Relaxed structures from a DFT study of these cases:
- the reaction Sc* + F* + H(Me2amd)(g) → Sc(Me2amd)* + HF(g) (Me2amd = N,N'-dimethylacetamidinate) at a top Sc atom (originally bonded to 5 F) on ScF3(100) at its fivefold site
- the reaction Sc(Me2amd)* + 2 F* → Sc vacancy + ScF2(Me2amd)(g) (Me2amd = N,N'-dimethylacetamidinate) at a top Sc atom (originally bonded to 5 F) on ScF3(100) at its fivefold site
- the reaction Sc* + 3 F* → Sc vacancy + ScF3(g) at a top Sc atom (originally bonded to 5 F) on ScF3(100) at its fivefold site
- the reaction Sc* + 3 F* + H(Me2amd)(g) → Sc vacancy + ScF2(Me2amd)(g) + HF(g) (Me2amd = N,N'-dimethylacetamidinate) at a top Sc atom (originally bonded to 5 F) on ScF3(100) at its fivefold site
- the etch reaction ScF3(s) + H(Me2amd)(g) → ScF2(Me2amd)(g) + HF(g) (Me2amd = N,N'-dimethylacetamidinate) of bulk ScF3 (Pm-3m)
- a top Sc atom (originally bonded to 5 F) carrying 1 Me2amd (the surface has 1 F fewer; Me2amd = N,N'-dimethylacetamidinate) on ScF3(100) at its fivefold site

They can include metastable forms and reference structures, such as a clean host or a free molecule. Learned potentials proposed many of the starting structures, and made any amorphous part.

A slab (C4F89H9N2Sc30), relaxed in r2SCAN+rVV10 with the first 35 atoms held:
134
Lattice="12.7155 0 0 0 12.7155 0 0 0 32.5" pbc="T T F"
F 8.837 1.39 6.002
F 1.21 3.934 6.002
F 6.298 6.477 6
F 11.379 9.02 6.001
F 3.749 11.561 6.002
Sc 8.912 1.263 7.825
Sc 1.282 3.806 7.824
Sc 6.368 6.349 7.822
Sc 11.455 8.892 7.823
Sc 3.825 11.435 7.824
F 10.866 0.598 7.906
F 0.639 1.844 7.917
F 3.237 3.141 7.907
F 5.725 4.387 7.915
F 8.323 5.684 7.906
F 10.812 6.931 7.918
F 0.694 8.227 7.903
F 3.183 9.474 7.919
F 5.78 10.771 7.904
F 8.268 12.017 7.918
F 4.487 0.663 8.087
F 6.963 1.904 8.101
F 9.573 3.205 8.089
F 12.049 4.447 8.099
F 1.943 5.748 8.091
F 4.419 6.989 8.096
F 7.029 8.292 8.088
F 9.506 9.533 8.1
F 12.117 10.835 8.087
F 1.877 12.076 8.102
Sc 0.005 0.001 8.293
Sc 5.091 2.544 8.293
Sc 10.177 5.087 8.293
Sc 2.548 7.63 8.292
Sc 7.634 10.173 8.293
F 8.981 1.154 10.003
F 1.339 3.678 9.966
F 6.419 6.216 9.972
F 11.519 8.784 9.972
F 3.922 11.306 9.969
F 12.618 0.17 10.202
F 5.006 2.687 10.207
F 10.109 5.23 10.208
F 2.479 7.781 10.208
F 7.538 10.317 10.206
Sc 1.287 3.805 11.914
Sc 6.369 6.345 11.923
F 6.982 8.262 11.937
Sc 11.447 8.894 11.924
Sc 3.817 11.437 11.915
F 1.904 12.066 11.865
F 4.45 0.635 12.007
Sc 8.913 1.259 11.994
F 6.98 1.891 11.972
F 9.556 3.188 12.009
F 12.088 4.437 11.997
F 1.911 5.728 11.966
F 4.446 6.975 12.014
F 9.528 9.514 11.997
F 12.08 10.81 11.985
F 0.663 1.905 12.237
F 3.185 3.182 12.182
F 5.741 4.448 12.219
F 8.272 5.726 12.209
F 10.833 6.995 12.183
F 0.636 8.272 12.209
F 3.196 9.534 12.213
F 8.285 12.051 12.217
Sc 0.019 12.704 12.243
F 10.834 0.627 12.25
Sc 5.102 2.532 12.266
Sc 10.186 5.076 12.267
Sc 2.548 7.622 12.265
Sc 7.625 10.156 12.262
F 5.71 10.814 12.251
F 8.782 1.425 13.988
F 1.262 3.995 13.978
F 6.318 6.516 13.996
F 11.375 9.045 14.003
F 3.615 11.622 13.983
F 5.087 2.449 14.23
F 10.3 5.06 14.225
F 2.581 7.503 14.226
F 7.629 9.89 14.205
F 0.3 12.458 14.182
F 10.852 0.545 15.468
F 8.209 12.044 15.843
Sc 1.315 3.821 15.881
Sc 6.37 6.367 15.908
Sc 11.417 8.908 15.915
Sc 3.739 11.471 15.888
Sc 8.99 1.192 15.999
F 0.736 1.906 15.994
F 9.615 3.118 16.127
F 8.244 5.724 16.127
F 0.583 8.284 16.127
F 3.142 9.589 16.094
F 5.601 10.793 16.083
Sc 12.621 0.03 16.211
F 7.074 1.894 16.188
F 3.166 3.19 16.218
F 5.746 4.498 16.168
F 10.846 7.03 16.199
F 4.405 0.581 16.279
F 12.181 4.391 16.313
F 1.913 5.67 16.293
F 4.5 6.978 16.258
F 9.559 9.504 16.279
Sc 7.588 10.179 16.312
Sc 5.154 2.522 16.361
Sc 10.196 5.039 16.356
Sc 2.54 7.632 16.359
F 6.973 8.196 16.376
F 12.051 10.767 16.371
F 1.887 12.049 16.444
N 9.6 0.786 18.034
H 7.527 0.477 18.118
N 11.919 0.665 18.102
F 7.565 10.443 18.138
F 5.143 2.533 18.205
F 10.132 5.05 18.197
F 2.495 7.766 18.191
H 1.297 0.669 18.288
C 10.734 0.846 18.711
C 8.339 0.761 18.788
C 0.413 0.898 18.89
H 8.081 1.736 19.214
H 0.513 1.943 19.203
H 8.348 0.004 19.573
H 0.473 0.267 19.781
C 10.732 1.114 20.192
H 11.446 1.901 20.431
H 9.758 1.42 20.554
H 11.042 0.221 20.742

A slab (C4F89H9N2Sc30), relaxed in r2SCAN+rVV10 with the first 35 atoms held:
134
Lattice="12.7155 0 0 0 12.7155 0 0 0 32.5" pbc="T T F"
F 8.837 1.39 6.002
F 1.21 3.934 6.002
F 6.298 6.477 6
F 11.379 9.02 6.001
F 3.749 11.561 6.002
Sc 8.912 1.263 7.825
Sc 1.282 3.806 7.824
Sc 6.368 6.349 7.822
Sc 11.455 8.892 7.823
Sc 3.825 11.435 7.824
F 10.866 0.598 7.906
F 0.639 1.844 7.917
F 3.237 3.141 7.907
F 5.725 4.387 7.915
F 8.323 5.684 7.906
F 10.812 6.931 7.918
F 0.694 8.227 7.903
F 3.183 9.474 7.919
F 5.78 10.771 7.904
F 8.268 12.017 7.918
F 4.487 0.663 8.087
F 6.963 1.904 8.101
F 9.573 3.205 8.089
F 12.049 4.447 8.099
F 1.943 5.748 8.091
F 4.419 6.989 8.096
F 7.029 8.292 8.088
F 9.506 9.533 8.1
F 12.117 10.835 8.087
F 1.877 12.076 8.102
Sc 0.005 0.001 8.293
Sc 5.091 2.544 8.293
Sc 10.177 5.087 8.293
Sc 2.548 7.63 8.292
Sc 7.634 10.173 8.293
F 8.96 1.21 10.007
F 1.312 3.718 9.968
F 6.418 6.235 9.975
F 11.544 8.841 9.968
F 3.898 11.323 9.974
F 12.656 0.094 10.211
F 5.048 2.678 10.208
F 10.09 5.15 10.208
F 2.475 7.753 10.212
F 7.53 10.278 10.203
Sc 1.278 3.809 11.919
Sc 6.364 6.353 11.926
Sc 11.45 8.897 11.92
Sc 3.822 11.441 11.926
F 4.415 0.653 12.006
Sc 8.91 1.265 12.003
F 1.854 5.745 12.033
F 4.432 6.942 12.025
F 10.875 6.977 12.022
F 6.95 8.278 11.989
F 9.522 9.486 11.993
F 1.893 12.024 11.977
F 6.97 1.878 12.069
F 3.194 3.239 12.112
F 9.505 3.212 12.135
F 12.065 4.396 12.053
F 12.041 10.816 12.101
F 8.311 12.044 12.124
F 10.847 0.682 12.173
F 0.704 1.892 12.179
F 5.772 4.446 12.221
F 8.279 5.771 12.196
F 0.652 8.319 12.223
F 3.235 9.522 12.198
F 5.729 10.846 12.231
Sc 5.087 2.544 12.269
Sc 10.181 5.097 12.258
Sc 2.547 7.628 12.275
Sc 7.633 10.167 12.26
Sc 0.012 12.712 12.277
F 8.863 1.229 14.002
F 1.283 3.878 13.998
F 6.34 6.507 14.006
F 11.308 8.845 14.002
F 3.709 11.582 13.996
F 4.937 2.499 14.224
F 10.322 5.336 14.211
F 2.612 7.531 14.238
F 7.684 10.002 14.215
F 0.132 12.62 14.235
F 9.551 3.233 15.559
Sc 1.296 3.794 15.911
Sc 6.372 6.386 15.916
Sc 11.415 8.844 15.917
Sc 3.798 11.457 15.907
Sc 8.917 1.353 16.031
F 6.956 1.842 15.97
F 8.338 12.091 16.019
F 10.815 0.655 16.062
F 5.759 4.505 16.121
F 0.579 8.217 16.116
F 5.674 10.824 16.096
F 0.668 1.934 16.187
F 3.202 9.567 16.159
F 12.058 10.698 16.233
F 4.403 0.587 16.318
Sc 5.112 2.538 16.349
F 3.14 3.19 16.299
F 12.162 4.465 16.262
Sc 10.167 4.98 16.261
F 1.919 5.652 16.266
F 8.249 5.756 16.25
F 4.513 6.97 16.305
F 6.986 8.227 16.332
F 9.573 9.461 16.301
Sc 7.643 10.216 16.333
F 1.945 12.027 16.327
F 10.812 6.987 16.412
Sc 2.547 7.618 16.371
Sc 12.69 12.686 16.368
H 7.983 0.211 18.091
N 8.94 2.09 18.062
F 12.598 0.037 18.206
F 5.302 2.606 18.187
N 9.986 4.162 18.193
F 2.44 7.685 18.205
F 7.578 10.419 18.166
H 11.247 5.823 18.422
C 8.232 1.025 18.777
C 9.392 3.108 18.774
C 10.678 5.127 19.047
H 7.284 1.374 19.194
H 8.839 0.572 19.564
H 11.409 4.652 19.707
H 10 5.738 19.653
C 9.229 3.068 20.27
H 8.196 2.826 20.52
H 9.851 2.275 20.692
H 9.49 4.003 20.752

A slab (C4F89H9N2Sc30), relaxed in r2SCAN+rVV10 with the first 35 atoms held:
134
Lattice="12.7155 0 0 0 12.7155 0 0 0 32.5" pbc="T T F"
F 8.837 1.39 6.002
F 1.21 3.934 6.002
F 6.298 6.477 6
F 11.379 9.02 6.001
F 3.749 11.561 6.002
Sc 8.912 1.263 7.825
Sc 1.282 3.806 7.824
Sc 6.368 6.349 7.822
Sc 11.455 8.892 7.823
Sc 3.825 11.435 7.824
F 10.866 0.598 7.906
F 0.639 1.844 7.917
F 3.237 3.141 7.907
F 5.725 4.387 7.915
F 8.323 5.684 7.906
F 10.812 6.931 7.918
F 0.694 8.227 7.903
F 3.183 9.474 7.919
F 5.78 10.771 7.904
F 8.268 12.017 7.918
F 4.487 0.663 8.087
F 6.963 1.904 8.101
F 9.573 3.205 8.089
F 12.049 4.447 8.099
F 1.943 5.748 8.091
F 4.419 6.989 8.096
F 7.029 8.292 8.088
F 9.506 9.533 8.1
F 12.117 10.835 8.087
F 1.877 12.076 8.102
Sc 0.005 0.001 8.293
Sc 5.091 2.544 8.293
Sc 10.177 5.087 8.293
Sc 2.548 7.63 8.292
Sc 7.634 10.173 8.293
F 8.978 1.182 10.023
F 1.317 3.689 9.971
F 6.417 6.25 9.98
F 11.556 8.788 9.975
F 3.895 11.324 9.98
F 12.597 0.165 10.199
F 5.041 2.679 10.206
F 10.105 5.188 10.215
F 2.456 7.777 10.209
F 7.53 10.3 10.193
F 9.497 9.469 11.843
F 1.875 12.021 11.816
Sc 1.28 3.808 11.921
Sc 6.349 6.348 11.933
Sc 11.427 8.902 11.925
F 4.416 0.653 12.022
Sc 8.923 1.256 12.017
F 6.982 1.86 12.045
F 12.062 4.394 12.049
F 1.842 5.747 11.97
F 4.413 6.929 12.022
F 6.918 8.282 12.018
F 12.02 10.826 12.028
Sc 3.807 11.439 11.951
F 3.199 3.232 12.145
F 9.5 3.202 12.111
F 5.739 10.853 12.128
F 10.858 0.676 12.236
F 0.704 1.893 12.228
F 5.779 4.439 12.2
F 8.272 5.78 12.204
F 10.865 6.983 12.158
F 3.237 9.509 12.217
Sc 7.626 10.162 12.214
F 8.32 12.036 12.178
Sc 0.029 12.702 12.236
Sc 5.098 2.532 12.261
Sc 10.174 5.088 12.279
Sc 2.525 7.628 12.265
F 0.626 8.327 12.256
F 8.855 1.243 14.036
F 1.301 3.962 13.993
F 6.288 6.494 14.021
F 11.184 9.043 14.015
F 3.514 11.634 13.977
F 5.075 2.511 14.22
F 10.256 5.148 14.243
F 2.543 7.467 14.223
F 8.031 9.882 14.15
F 0.318 12.466 14.176
F 5.754 10.716 14.796
F 10.949 0.519 15.579
Sc 1.334 3.811 15.9
Sc 6.31 6.368 15.931
Sc 11.259 8.954 15.933
Sc 4.065 11.343 15.853
F 3.309 9.503 16.031
Sc 7.314 10.247 15.998
Sc 9.085 1.188 16.054
F 0.795 1.889 16.06
F 7.135 1.903 16.114
F 9.6 3.14 16.06
F 0.468 8.306 16.059
F 4.585 0.526 16.162
F 3.196 3.186 16.248
F 5.763 4.489 16.186
F 8.205 5.788 16.205
F 8.153 12.042 16.152
Sc 0.084 12.671 16.214
Sc 5.198 2.486 16.33
F 12.17 4.393 16.272
F 1.888 5.671 16.319
F 4.44 6.937 16.31
F 10.752 7.071 16.294
Sc 2.453 7.662 16.333
F 6.869 8.284 16.325
Sc 10.177 5.056 16.361
F 9.383 9.571 16.418
F 12.037 10.749 16.365
F 2.083 11.958 16.352
F 5.699 10.8 17.153
N 12.083 0.521 18.131
N 9.795 0.973 18.087
H 7.71 1.242 18.201
F 5.239 2.453 18.179
F 10.119 4.95 18.204
F 2.35 7.847 18.161
H 1.449 0.272 18.283
C 10.948 0.896 18.738
C 0.599 0.553 18.915
C 8.587 1.305 18.85
H 8.604 2.324 19.249
H 0.831 1.549 19.309
H 8.401 0.6 19.665
H 0.595 12.561 19.75
C 11.029 1.24 20.203
H 11.701 2.089 20.34
H 10.071 1.502 20.633
H 11.451 0.408 20.77

A slab (C4F89H9N2Sc30), relaxed in r2SCAN+rVV10 with the first 35 atoms held:
134
Lattice="12.7155 0 0 0 12.7155 0 0 0 32.5" pbc="T T F"
F 8.837 1.39 6.002
F 1.21 3.934 6.002
F 6.298 6.477 6
F 11.379 9.02 6.001
F 3.749 11.561 6.002
Sc 8.912 1.263 7.825
Sc 1.282 3.806 7.824
Sc 6.368 6.349 7.822
Sc 11.455 8.892 7.823
Sc 3.825 11.435 7.824
F 10.866 0.598 7.906
F 0.639 1.844 7.917
F 3.237 3.141 7.907
F 5.725 4.387 7.915
F 8.323 5.684 7.906
F 10.812 6.931 7.918
F 0.694 8.227 7.903
F 3.183 9.474 7.919
F 5.78 10.771 7.904
F 8.268 12.017 7.918
F 4.487 0.663 8.087
F 6.963 1.904 8.101
F 9.573 3.205 8.089
F 12.049 4.447 8.099
F 1.943 5.748 8.091
F 4.419 6.989 8.096
F 7.029 8.292 8.088
F 9.506 9.533 8.1
F 12.117 10.835 8.087
F 1.877 12.076 8.102
Sc 0.005 0.001 8.293
Sc 5.091 2.544 8.293
Sc 10.177 5.087 8.293
Sc 2.548 7.63 8.292
Sc 7.634 10.173 8.293
F 8.996 1.195 10.022
F 1.314 3.725 10.038
F 6.371 6.245 9.981
F 11.521 8.808 9.957
F 3.915 11.323 9.971
F 12.612 0.135 10.205
F 4.999 2.77 10.181
F 10.141 5.139 10.208
F 2.507 7.767 10.211
F 7.52 10.267 10.207
F 6.961 1.86 11.903
Sc 6.358 6.352 11.934
Sc 11.444 8.897 11.908
Sc 3.815 11.437 11.919
F 1.891 12.013 11.921
F 4.414 0.662 11.96
Sc 8.911 1.265 12.019
Sc 1.278 3.806 12.048
F 1.851 5.76 12.039
F 6.913 8.281 12.046
F 9.499 9.455 11.999
F 12.001 10.827 11.986
F 9.488 3.21 12.142
F 8.273 5.783 12.069
F 4.431 6.927 12.077
F 10.892 6.973 12.059
F 8.333 12.038 12.141
F 0.704 1.866 12.217
Sc 5.102 2.54 12.157
F 3.23 3.216 12.175
F 5.788 4.428 12.24
F 12.05 4.388 12.167
F 0.654 8.348 12.194
F 3.254 9.53 12.203
F 5.73 10.874 12.235
F 10.833 0.689 12.296
Sc 10.171 5.099 12.263
Sc 2.538 7.629 12.273
Sc 7.627 10.169 12.262
Sc 0.007 12.701 12.261
F 8.62 1.31 14.02
F 1.397 3.87 14.05
F 6.409 6.379 14.042
F 11.339 8.926 13.987
F 3.713 11.669 14.003
F 5.203 2.374 14.171
F 10.026 5.393 14.199
F 2.618 7.615 14.227
F 7.653 10.043 14.22
F 0.196 12.387 14.182
F 9.404 3.265 15.591
F 10.768 0.549 15.78
F 0.631 1.859 15.855
F 12.074 4.57 15.87
Sc 11.41 8.881 15.904
Sc 3.765 11.457 15.91
Sc 6.38 6.384 15.957
F 8.187 12.158 16.034
Sc 8.942 1.356 16.053
Sc 5.101 2.521 16.088
Sc 1.227 3.789 16.138
F 0.551 8.202 16.133
F 3.171 9.594 16.101
F 5.635 10.834 16.14
F 3.25 3.128 16.237
Sc 10.154 5.006 16.242
F 1.987 5.685 16.165
Sc 12.675 0.003 16.267
F 5.73 4.443 16.266
F 4.53 6.968 16.295
F 10.717 7.05 16.346
F 6.987 8.232 16.276
F 9.568 9.558 16.257
Sc 7.621 10.238 16.329
F 12.087 10.699 16.292
F 4.466 0.625 16.386
Sc 2.526 7.602 16.351
F 1.961 12.084 16.394
F 6.948 1.928 16.457
F 8.193 5.73 16.454
N 9.528 1.877 18.041
F 1.041 3.659 17.986
F 12.442 0.205 18.092
N 10.326 4.058 18.11
F 2.504 7.766 18.183
F 7.599 10.371 18.171
H 8.602 12.71 18.221
H 11.067 6.013 18.318
C 10.229 2.833 18.641
C 9.32 0.616 18.763
H 10.239 0.035 18.87
C 11.067 5.066 18.871
H 12.113 4.797 19.028
H 8.876 0.78 19.748
H 11.999 2.827 19.798
H 10.591 5.285 19.832
C 10.946 2.572 19.935
H 10.891 1.536 20.244
H 10.555 3.206 20.734

A molecule (C4F2H9N2Sc), relaxed in r2SCAN+rVV10:
18
C4F2H9N2Sc
Sc 1.874 1.295 -0.47
F 2.148 2.963 0.294
F 3.204 0.733 -1.635
N -0.131 0.777 -0.969
C -1.266 0.989 -1.838
C -0.163 -0.105 0.032
C -1.356 -0.952 0.356
N 0.963 -0.19 0.748
C 1.064 -1.104 1.861
H -1.544 0.086 -2.392
H -2.149 1.342 -1.295
H -1.009 1.753 -2.57
H -1.68 -0.758 1.381
H -1.085 -2.008 0.306
H -2.188 -0.769 -0.316
H 2.056 -1.019 2.301
H 0.334 -0.885 2.649
H 0.927 -2.148 1.558
